Relaxed surfaces of Al2GeSe (P-4m2)

Miller indices refer to the conventional cell with roughly a = 4.0 Å, c = 5.8 Å. A slab's termination, or an adsorbate's site, needn't be the most stable one. Unless it was free, the lattice is the bulk crystal's, which may come from another functional.

A (112) slab (14 Al, 7 Ge and 7 Se atoms), relaxed in r2SCAN+rVV10:
28
Lattice="5.812 0 0 0 8.0534 0 0 0 26.1708" pbc="T T F"
Ge 3.11 5.862 6.553
Se 2.872 1.796 7.07
Al 1.774 4.034 7.528
Al 1.858 7.677 7.521
Al 4.206 5.776 8.777
Ge 5.705 3.873 9.03
Al 4.294 1.902 9.112
Se 5.728 7.834 9.076
Al 1.352 3.685 10.977
Se 2.833 5.77 11.04
Ge 2.843 1.761 11.063
Al 1.393 7.87 11.2
Al 4.261 1.6 13.018
Se 5.73 3.691 13.085
Ge 5.71 7.718 13.085
Al 4.261 5.782 13.153
Al 1.393 7.566 14.971
Se 2.833 1.612 15.131
Ge 2.843 5.621 15.108
Al 1.352 3.697 15.194
Ge 5.705 3.509 17.141
Al 4.294 5.481 17.059
Se 5.728 7.602 17.095
Al 4.206 1.607 17.393
Al 1.774 3.348 18.643
Al 1.858 7.759 18.65
Se 2.872 5.586 19.101
Ge 3.11 1.521 19.617

A (113) slab (28 Al, 14 Ge and 14 Se atoms), relaxed in r2SCAN+rVV10 with the first 22 atoms held:
56
Lattice="10.7483 0 0 -3.1427 11.191 0 0 0 24.8788" pbc="T T F"
Al 6.697 0.371 10.588
Al 5.125 5.967 10.588
Ge 7.354 5.084 10.874
Ge 5.783 10.679 10.874
Al -0.379 1.403 11.159
Al -1.951 6.998 11.159
Se 1.98 0.556 11.657
Se 0.409 6.152 11.657
Al 3.554 2.507 12.154
Al 1.982 8.103 12.154
Ge 5.783 1.624 12.439
Ge 4.212 7.219 12.439
Al 7.226 3.539 12.725
Al 5.655 9.134 12.725
Se 9.586 2.692 13.222
Se 8.014 8.287 13.222
Al 0.411 4.643 13.719
Al -1.16 10.239 13.719
Ge 2.64 3.76 14.005
Ge 1.069 9.355 14.005
Al 5.655 0.079 14.291
Al 4.084 5.674 14.291
Se 6.52 10.788 6.906
Ge 2.94 0.509 7.278
Ge 1.5 6.132 7.272
Al 0.564 1.031 7.78
Al -0.338 7.418 8.086
Se 6.529 1.749 8.493
Se 5.07 7.402 8.497
Al 4.116 2.141 8.57
Al 2.713 7.784 8.566
Al 6.51 9.472 8.865
Ge -0.243 2.892 9.185
Ge -1.952 8.616 9.348
Al 8.141 3.374 9.371
Al -0.412 10.548 9.441
Al 1.109 4.928 9.46
Se 3.472 4.025 10.091
Se 1.956 9.605 10.081
Se 6.483 4.862 14.766
Se 4.915 10.447 14.82
Al 9.598 1.247 15.416
Al 8.028 6.903 15.439
Al 2.802 1.888 15.501
Ge -0.4 6.044 15.527
Ge 1.065 0.226 15.701
Al 1.132 7.949 16.019
Al 6.812 2.922 16.26
Se 5.016 1.319 16.4
Se 3.449 6.952 16.373
Al 5.319 8.487 16.359
Al -1.163 4.178 16.78
Al -1.761 9.412 17.105
Ge 8.662 2.131 17.597
Ge 7.227 7.732 17.603
Se 0.405 9.075 17.966

A (001) slab (12 Al, 6 Ge and 6 Se atoms), relaxed in r2SCAN+rVV10:
24
Lattice="5.812 0 0 0 5.812 0 0 0 30.6443" pbc="T T F"
Se 2.906 0 6.834
Al 4.045 1.139 8.533
Al 1.767 4.673 8.533
Ge 0 0 9.72
Ge 2.906 2.906 9.72
Al 1.414 1.492 11.006
Al 4.398 4.32 11.006
Se 2.906 0 12.509
Se 0 2.906 12.557
Al 4.337 1.431 14.053
Al 1.475 4.381 14.053
Ge 0 0 15.322
Ge 2.906 2.906 15.322
Al 1.431 1.475 16.591
Al 4.381 4.337 16.591
Se 2.906 0 18.087
Se 0 2.906 18.135
Al 4.32 1.414 19.639
Al 1.492 4.398 19.639
Ge 0 0 20.925
Ge 2.906 2.906 20.925
Al 1.139 1.767 22.111
Al 4.673 4.045 22.111
Se 0 2.906 23.81

A (113) slab (28 Al, 14 Ge and 14 Se atoms), relaxed in r2SCAN+rVV10:
56
Lattice="5.812 0 0 0 20.696 0 0 0 24.8788" pbc="T T F"
Se 5.795 19.603 6.907
Ge 0.21 2.973 7.207
Ge 3.155 13.542 7.285
Al 4.804 0.86 7.78
Al 1.529 12.032 8.096
Se 2.789 17.238 8.436
Al 4.799 4.507 8.538
Se 0.045 6.765 8.473
Al 1.789 15.093 8.609
Al 1.325 19.317 8.835
Ge 2.844 0.528 9.227
Al 1.362 2.459 9.323
Al 4.635 8.678 9.319
Ge 5.633 10.89 9.305
Al 4.126 12.843 9.521
Se 2.867 4.434 10.132
Se 5.639 14.854 10.095
Al 4.153 17.051 10.509
Al 1.42 6.479 10.559
Ge 2.784 8.48 10.818
Ge 5.739 18.86 10.809
Al 4.253 0.041 11.125
Al 1.359 10.428 11.206
Se 5.773 2.053 11.633
Se 2.786 12.442 11.653
Al 4.327 4.051 12.213
Al 1.289 14.493 12.209
Ge 5.77 6.007 12.439
Ge 2.836 16.355 12.439
Al 4.327 7.962 12.666
Al 1.289 18.216 12.67
Se 5.773 9.96 13.246
Se 2.786 20.267 13.226
Al 1.359 1.585 13.673
Al 4.253 11.972 13.754
Ge 2.784 3.533 14.061
Ge 5.739 13.849 14.07
Al 1.42 5.534 14.32
Al 4.153 15.658 14.37
Se 2.867 7.58 14.747
Se 5.639 17.855 14.784
Al 4.126 19.866 15.358
Ge 5.633 1.123 15.574
Al 4.635 3.335 15.56
Al 1.362 9.554 15.555
Ge 2.844 11.485 15.652
Al 1.325 13.393 16.044
Al 4.799 7.506 16.341
Al 1.789 17.616 16.27
Se 0.045 5.248 16.406
Se 2.789 15.472 16.442
Al 1.529 20.677 16.783
Al 4.804 11.153 17.099
Ge 3.155 19.167 17.594
Ge 0.21 9.04 17.672
Se 5.795 13.106 17.971

A (112) slab (20 Al, 10 Ge and 10 Se atoms), relaxed in r2SCAN+rVV10 with the first 14 atoms held:
40
Lattice="5.812 0 0 0 8.0534 0 0 0 32.2056" pbc="T T F"
Se 0 3.691 13.085
Ge 0 7.718 13.085
Al 4.359 5.792 13.176
Al 1.453 7.547 15.006
Se 2.906 1.594 15.097
Ge 2.906 5.621 15.097
Al 1.453 3.694 15.188
Al 4.359 5.45 17.018
Ge 0 3.524 17.109
Se 0 7.55 17.109
Al 4.359 1.597 17.199
Al 1.453 3.353 19.03
Ge 2.906 1.426 19.12
Se 2.906 5.453 19.12
Ge 3.201 5.867 6.558
Se 2.961 1.801 7.062
Al 1.863 4.039 7.528
Al 1.947 7.682 7.523
Al 4.295 5.778 8.782
Ge 5.795 3.876 9.029
Al 4.383 1.905 9.104
Se 0.005 7.836 9.078
Ge 2.926 1.764 11.049
Al 1.439 3.691 10.979
Se 2.928 5.768 11.053
Al 1.49 7.865 11.197
Al 4.355 1.593 12.991
Al 1.449 7.552 19.215
Al 4.396 1.279 21.008
Se 0.022 3.376 21.153
Al 4.345 5.453 21.227
Ge 0.02 7.381 21.157
Se 2.911 1.308 23.127
Al 1.477 7.239 23.102
Ge 2.889 5.268 23.177
Al 1.389 3.366 23.423
Al 4.853 1.462 24.683
Al 4.769 5.106 24.678
Se 0.055 7.343 25.144
Ge 0.295 3.277 25.647
